Relaxed point defects in AgHg2AlS4 (I-42m)

Each is one defect in a periodic cell, named by the atoms that it adds and removes. Nearby atoms may have rearranged, and its site needn't be the most stable one. Unless it was free, the lattice is the bulk crystal's, which may come from another functional.

One interstitial Co atom (Ag6Al6CoHg12S24, charge +2, atomic moments summing to 2.7 μB), relaxed in r2SCAN:
49
Lattice="2.9183 -8.7549 -5.5279 2.9183 8.7549 -5.5279 8.7549 -2.9183 5.5279" pbc="T T T"
Hg 5.998 -2.908 -8.131
S 4.455 -1.382 -6.783
S 7.249 -4.558 -6.716
S 10.263 -1.203 -6.747
S 7.122 1.348 -6.747
S 4.489 4.515 -6.723
Al 5.795 -0.019 -5.556
Ag 2.918 -8.689 -5.502
Al 5.856 -5.85 -5.473
Ag 2.911 -2.926 -5.478
Ag 8.745 -2.847 -5.528
Ag 2.918 2.935 -5.526
Ag 8.734 2.892 -5.522
Al 5.82 5.835 -5.467
S 4.513 -4.498 -4.276
S 10.301 -4.438 -4.269
S 7.029 -1.417 -4.284
S 13.03 -1.236 -4.274
S 4.403 1.248 -4.309
S 4.442 7.157 -4.263
S 7.183 -7.179 -4.238
S 10.367 1.41 -4.239
S 7.159 4.462 -4.244
Hg 8.726 -0.06 -3.13
Hg 11.89 -2.987 -2.934
Hg 5.624 2.898 -2.924
Hg 5.723 -8.679 -2.806
Hg 8.726 -5.781 -2.781
Hg 2.931 -5.755 -2.72
Hg 2.92 -0.153 -2.748
Hg 5.783 -3.003 -2.646
Hg 11.658 2.965 -2.649
Hg 8.429 5.74 -2.509
S 9.985 -1.551 -1.253
S 7.518 1.561 -1.254
S 10.042 -7.341 -1.215
S 7.409 -4.284 -1.196
S 4.26 -1.599 -1.163
S 1.688 1.518 -1.209
S 10.074 4.335 -1.199
Al 8.739 -8.692 0.026
Al 8.75 -2.966 0.036
Ag 5.809 0.025 0.018
Co 8.738 -0.002 0.011
Al 8.74 2.991 0.033
S 10.064 -4.299 1.278
S 7.494 -1.54 1.285
S 9.96 1.551 1.298
Hg 8.702 -0.093 3.16

One interstitial Co atom (Ag6Al6CoHg12S24, charge +4, atomic moments summing to 1 μB), relaxed in r2SCAN:
49
Lattice="2.9183 -8.7549 -5.5279 2.9183 8.7549 -5.5279 8.7549 -2.9183 5.5279" pbc="T T T"
Hg 6.254 -2.81 -7.892
S 4.433 -1.442 -6.811
S 7.367 -4.64 -6.674
S 10.208 -1.147 -6.711
S 7.102 1.344 -6.725
S 4.485 4.522 -6.676
Al 5.745 -0.041 -5.592
Ag 2.945 -8.678 -5.477
Al 5.872 -5.874 -5.471
Ag 8.734 -2.811 -5.49
Ag 8.73 2.84 -5.473
Al 5.82 5.846 -5.415
S 4.291 1.204 -4.394
S 7.221 -7.198 -4.256
S 4.523 -4.507 -4.291
S 10.329 -4.423 -4.266
S 6.938 -1.44 -4.265
S 13.099 -1.173 -4.29
S 10.442 1.45 -4.19
S 7.163 4.451 -4.218
S 4.431 7.174 -4.227
Hg 8.667 0.013 -3.47
Hg 12.112 -3.063 -3.109
Hg 5.459 2.929 -3.128
Hg 5.71 -8.593 -2.827
Hg 8.694 -5.715 -2.822
Hg 2.957 -5.704 -2.668
Hg 2.941 -0.251 -2.736
Hg 5.732 -3.076 -2.579
Hg 11.689 3.04 -2.548
Hg 8.26 5.707 -2.377
Hg 11.683 -8.774 -2.177
S 9.995 -7.314 -1.252
S 9.847 -1.478 -1.255
S 7.389 -4.324 -1.162
S 1.73 1.49 -1.232
S 7.574 1.475 -1.244
S 10.046 4.372 -1.177
S 4.278 -1.6 -1.106
Ag 11.605 -0.018 -0.103
Al 8.746 -8.683 0.03
Ag 11.639 -5.894 0.045
Al 8.749 -3.008 0.036
Ag 5.86 0.022 0.036
Co 8.725 -0.003 -0.048
Al 8.722 2.996 0.015
S 7.616 -1.429 1.234
S 9.885 1.424 1.197
S 10.067 -4.329 1.272
